Relaxed structures from a DFT study of CH2C(O)O adsorbed on Co(0001)

They can include metastable forms and reference structures, such as a clean host or a free molecule. Learned potentials proposed many of the starting structures, and made any amorphous part.

A slab (C2Co64H2O2, net moment 104.1 μB), relaxed in rev-vdW-DF2 with the first 32 atoms held:
70
Lattice="9.913 0 0 -4.9565 8.5849 0 0 0 22.5" pbc="T T F"
Co 0 1.431 6
Co 2.478 1.431 6
Co 4.957 1.431 6
Co 7.435 1.431 6
Co -1.239 3.577 6
Co 1.239 3.577 6
Co 3.717 3.577 6
Co 6.196 3.577 6
Co -2.478 5.723 6
Co 0 5.723 6
Co 2.478 5.723 6
Co 4.957 5.723 6
Co -3.717 7.87 6
Co -1.239 7.87 6
Co 1.239 7.87 6
Co 3.717 7.87 6
Co 1.239 0.715 8.001
Co 3.717 0.715 8.001
Co 6.196 0.715 8.001
Co 8.674 0.715 8.001
Co 0 2.862 8.001
Co 2.478 2.862 8.001
Co 4.957 2.862 8.001
Co 7.435 2.862 8.001
Co -1.239 5.008 8.001
Co 1.239 5.008 8.001
Co 3.717 5.008 8.001
Co 6.196 5.008 8.001
Co -2.478 7.154 8.001
Co 0 7.154 8.001
Co 2.478 7.154 8.001
Co 4.957 7.154 8.001
Co 0.02 1.425 10.037
Co 4.951 1.423 10.033
Co 7.442 1.433 10.026
Co -1.235 3.577 10.033
Co 1.256 3.563 10.038
Co 3.712 3.564 10.036
Co 6.203 3.578 10.031
Co -2.473 5.726 10.034
Co 0.007 5.72 10.035
Co 2.484 5.721 10.035
Co 4.961 5.721 10.033
Co -3.71 7.883 10.047
Co -1.232 7.882 10.046
Co 1.245 7.867 10.031
Co 3.724 7.868 10.031
Co 2.486 1.422 10.105
Co 4.988 2.876 11.949
Co 6.225 0.71 11.96
Co 8.653 0.712 11.961
Co -0.024 2.878 11.953
Co 2.482 2.934 12.044
Co 7.439 2.865 11.972
Co -1.239 5.01 11.973
Co 1.236 5.015 11.974
Co 3.728 5.014 11.972
Co 6.202 5.011 11.973
Co -2.472 7.136 11.967
Co 0.022 7.136 11.969
Co 2.485 7.149 11.973
Co 4.947 7.139 11.967
Co 1.183 0.703 12.071
Co 3.783 0.704 12.071
O 1.347 0.896 13.97
O 3.62 0.904 13.969
C 2.481 1.558 14.007
C 2.476 3.008 14.107
H 1.556 3.442 14.512
H 3.391 3.448 14.515

A slab (C2Co64H2O2, net moment 104.5 μB), relaxed in rev-vdW-DF2 with the first 32 atoms held:
70
Lattice="9.913 0 0 -4.9565 8.5849 0 0 0 22.5" pbc="T T F"
Co 0 1.431 6
Co 2.478 1.431 6
Co 4.957 1.431 6
Co 7.435 1.431 6
Co -1.239 3.577 6
Co 1.239 3.577 6
Co 3.717 3.577 6
Co 6.196 3.577 6
Co -2.478 5.723 6
Co 0 5.723 6
Co 2.478 5.723 6
Co 4.957 5.723 6
Co -3.717 7.87 6
Co -1.239 7.87 6
Co 1.239 7.87 6
Co 3.717 7.87 6
Co 1.239 0.715 8.001
Co 3.717 0.715 8.001
Co 6.196 0.715 8.001
Co 8.674 0.715 8.001
Co 0 2.862 8.001
Co 2.478 2.862 8.001
Co 4.957 2.862 8.001
Co 7.435 2.862 8.001
Co -1.239 5.008 8.001
Co 1.239 5.008 8.001
Co 3.717 5.008 8.001
Co 6.196 5.008 8.001
Co -2.478 7.154 8.001
Co 0 7.154 8.001
Co 2.478 7.154 8.001
Co 4.957 7.154 8.001
Co -0.002 1.431 10.028
Co 4.968 1.434 10.046
Co 7.429 1.424 10.048
Co 2.478 1.454 10.032
Co -1.221 3.581 10.021
Co 6.201 3.569 10.033
Co -2.473 5.717 10.039
Co 0.019 5.718 10.047
Co 2.484 5.719 10.029
Co 4.963 5.716 10.027
Co -1.225 7.836 9.993
Co -3.707 7.864 10.035
Co 3.723 7.867 10.033
Co 1.269 3.565 10.065
Co 3.719 3.562 10.082
Co 1.243 7.878 10.068
Co 3.665 0.606 11.882
Co 1.195 0.711 11.952
Co 8.672 0.707 11.969
Co 0.006 2.862 11.972
Co 5.019 2.923 12.03
Co 7.497 2.889 11.952
Co -1.224 4.997 11.972
Co 1.261 5.005 11.979
Co 3.724 5.023 11.966
Co 6.204 5.02 11.963
Co -2.485 7.136 11.997
Co -0.006 7.138 12.022
Co 4.954 7.148 11.97
Co 2.478 7.157 11.972
Co 6.235 0.741 12.072
Co 2.494 2.848 12.155
O 5.191 1.687 13.61
C 3.953 1.182 13.813
C -1.152 8.315 13.831
O 2.94 1.994 13.923
H -0.25 7.768 14.162
H -2.071 7.949 14.307

A slab (C2Co64H2O2, net moment 104.4 μB), relaxed in rev-vdW-DF2 with the first 32 atoms held:
70
Lattice="9.913 0 0 -4.9565 8.5849 0 0 0 22.5" pbc="T T F"
Co 0 1.431 6
Co 2.478 1.431 6
Co 4.957 1.431 6
Co 7.435 1.431 6
Co -1.239 3.577 6
Co 1.239 3.577 6
Co 3.717 3.577 6
Co 6.196 3.577 6
Co -2.478 5.723 6
Co 0 5.723 6
Co 2.478 5.723 6
Co 4.957 5.723 6
Co -3.717 7.87 6
Co -1.239 7.87 6
Co 1.239 7.87 6
Co 3.717 7.87 6
Co 1.239 0.715 8.001
Co 3.717 0.715 8.001
Co 6.196 0.715 8.001
Co 8.674 0.715 8.001
Co 0 2.862 8.001
Co 2.478 2.862 8.001
Co 4.957 2.862 8.001
Co 7.435 2.862 8.001
Co -1.239 5.008 8.001
Co 1.239 5.008 8.001
Co 3.717 5.008 8.001
Co 6.196 5.008 8.001
Co -2.478 7.154 8.001
Co 0 7.154 8.001
Co 2.478 7.154 8.001
Co 4.957 7.154 8.001
Co 2.483 1.43 10.03
Co 4.962 1.423 10.024
Co 7.443 1.428 10.032
Co 6.21 3.582 10.022
Co -2.482 5.724 10.03
Co -0.015 5.729 9.996
Co 2.511 5.724 10.033
Co 4.952 5.72 10.049
Co -3.718 7.871 10.029
Co -1.235 7.87 10.044
Co 1.244 7.86 10.046
Co 3.721 7.872 10.045
Co 0.008 1.451 10.06
Co -1.211 3.566 10.055
Co 1.245 3.559 10.066
Co 3.726 3.578 10.055
Co 1.209 5.114 11.88
Co 1.244 0.708 11.968
Co 3.733 0.707 11.966
Co 6.208 0.719 11.969
Co 8.686 0.727 11.976
Co 2.556 2.816 12.027
Co 5.021 2.83 11.951
Co 7.442 2.854 11.965
Co -1.292 5.017 11.95
Co 6.19 5.002 11.972
Co -2.495 7.162 11.972
Co -0.014 7.162 12.006
Co 2.485 7.174 12.015
Co 4.955 7.154 11.976
Co 3.749 4.976 12.068
Co -0.002 2.889 12.157
O 2.643 4.057 13.612
C 1.395 4.535 13.816
C 1.234 5.987 13.824
O 0.4 3.706 13.944
H 2.125 6.541 14.17
H 0.306 6.348 14.288

A slab (C2Co64H2O2, net moment 104.4 μB), relaxed in rev-vdW-DF2 with the first 32 atoms held:
70
Lattice="9.913 0 0 -4.9565 8.5849 0 0 0 22.5" pbc="T T F"
Co 0 1.431 6
Co 2.478 1.431 6
Co 4.957 1.431 6
Co 7.435 1.431 6
Co -1.239 3.577 6
Co 1.239 3.577 6
Co 3.717 3.577 6
Co 6.196 3.577 6
Co -2.478 5.723 6
Co 0 5.723 6
Co 2.478 5.723 6
Co 4.957 5.723 6
Co -3.717 7.87 6
Co -1.239 7.87 6
Co 1.239 7.87 6
Co 3.717 7.87 6
Co 1.239 0.715 8.001
Co 3.717 0.715 8.001
Co 6.196 0.715 8.001
Co 8.674 0.715 8.001
Co 0 2.862 8.001
Co 2.478 2.862 8.001
Co 4.957 2.862 8.001
Co 7.435 2.862 8.001
Co -1.239 5.008 8.001
Co 1.239 5.008 8.001
Co 3.717 5.008 8.001
Co 6.196 5.008 8.001
Co -2.478 7.154 8.001
Co 0 7.154 8.001
Co 2.478 7.154 8.001
Co 4.957 7.154 8.001
Co 4.96 1.422 10.03
Co 7.44 1.42 10.029
Co -1.232 3.56 10.028
Co 1.236 3.575 10.021
Co 3.727 3.574 10.023
Co 6.199 3.571 10.041
Co -2.47 5.696 9.994
Co 2.484 5.722 10.033
Co 4.968 5.723 10.046
Co -3.727 7.888 10.032
Co 3.72 7.862 10.048
Co 0.012 1.417 10.051
Co 2.48 1.425 10.057
Co 0.004 5.743 10.053
Co -1.217 7.87 10.066
Co 1.227 7.856 10.061
Co -1.214 4.95 11.945
Co -2.548 7.067 11.877
Co 6.205 0.713 11.967
Co 8.678 0.708 11.977
Co 3.723 0.796 12.028
Co 7.44 2.838 11.971
Co 0.012 2.851 11.971
Co 2.477 2.926 11.95
Co 4.96 2.869 11.963
Co 1.247 5.011 11.965
Co 3.715 5.008 11.969
Co 6.2 4.986 12.004
Co 2.471 7.15 11.979
Co 4.942 7.144 12.017
Co 1.257 0.753 12.072
Co -0.016 7.132 12.162
O 2.599 0.265 13.617
C -3.329 6.66 13.81
C -2.151 7.529 13.81
O -0.937 7.078 13.941
H 5.657 7.157 14.151
H -3.178 5.678 14.279

A slab (C2Co64H2O2, net moment 104.1 μB), relaxed in rev-vdW-DF2 with the first 32 atoms held:
70
Lattice="9.913 0 0 -4.9565 8.5849 0 0 0 22.5" pbc="T T F"
Co 0 1.431 6
Co 2.478 1.431 6
Co 4.957 1.431 6
Co 7.435 1.431 6
Co -1.239 3.577 6
Co 1.239 3.577 6
Co 3.717 3.577 6
Co 6.196 3.577 6
Co -2.478 5.723 6
Co 0 5.723 6
Co 2.478 5.723 6
Co 4.957 5.723 6
Co -3.717 7.87 6
Co -1.239 7.87 6
Co 1.239 7.87 6
Co 3.717 7.87 6
Co 1.239 0.715 8.001
Co 3.717 0.715 8.001
Co 6.196 0.715 8.001
Co 8.674 0.715 8.001
Co 0 2.862 8.001
Co 2.478 2.862 8.001
Co 4.957 2.862 8.001
Co 7.435 2.862 8.001
Co -1.239 5.008 8.001
Co 1.239 5.008 8.001
Co 3.717 5.008 8.001
Co 6.196 5.008 8.001
Co -2.478 7.154 8.001
Co 0 7.154 8.001
Co 2.478 7.154 8.001
Co 4.957 7.154 8.001
Co 2.471 1.42 10.033
Co 4.961 1.427 10.035
Co 7.451 1.418 10.043
Co -1.235 3.572 10.03
Co 1.245 3.573 10.03
Co 3.721 3.572 10.034
Co 6.195 3.57 10.028
Co -2.474 5.718 10.03
Co 0.006 5.72 10.033
Co 2.485 5.723 10.034
Co 4.961 5.733 10.04
Co -1.233 7.867 10.03
Co 1.248 7.866 10.035
Co 0.003 1.408 10.062
Co -3.727 7.873 10.062
Co 3.739 7.875 10.073
Co 3.726 0.715 11.969
Co 6.172 0.717 11.967
Co 0.006 2.889 11.956
Co 2.486 2.862 11.968
Co 4.957 2.857 11.976
Co 7.424 2.88 11.961
Co -1.228 5.007 11.972
Co 1.242 5.007 11.971
Co 3.712 4.981 11.964
Co 6.211 4.981 11.961
Co -2.444 7.136 11.957
Co 0.005 7.148 11.97
Co 2.465 7.142 11.972
Co 1.297 0.743 12.052
Co 8.634 0.762 12.065
Co 4.982 7.09 12.061
O 8.791 0.649 13.967
O 4.969 7.269 13.966
C -4.94 8.581 14.003
C 1.273 0.723 14.104
H 2.106 0.145 14.517
H 1.188 1.732 14.521
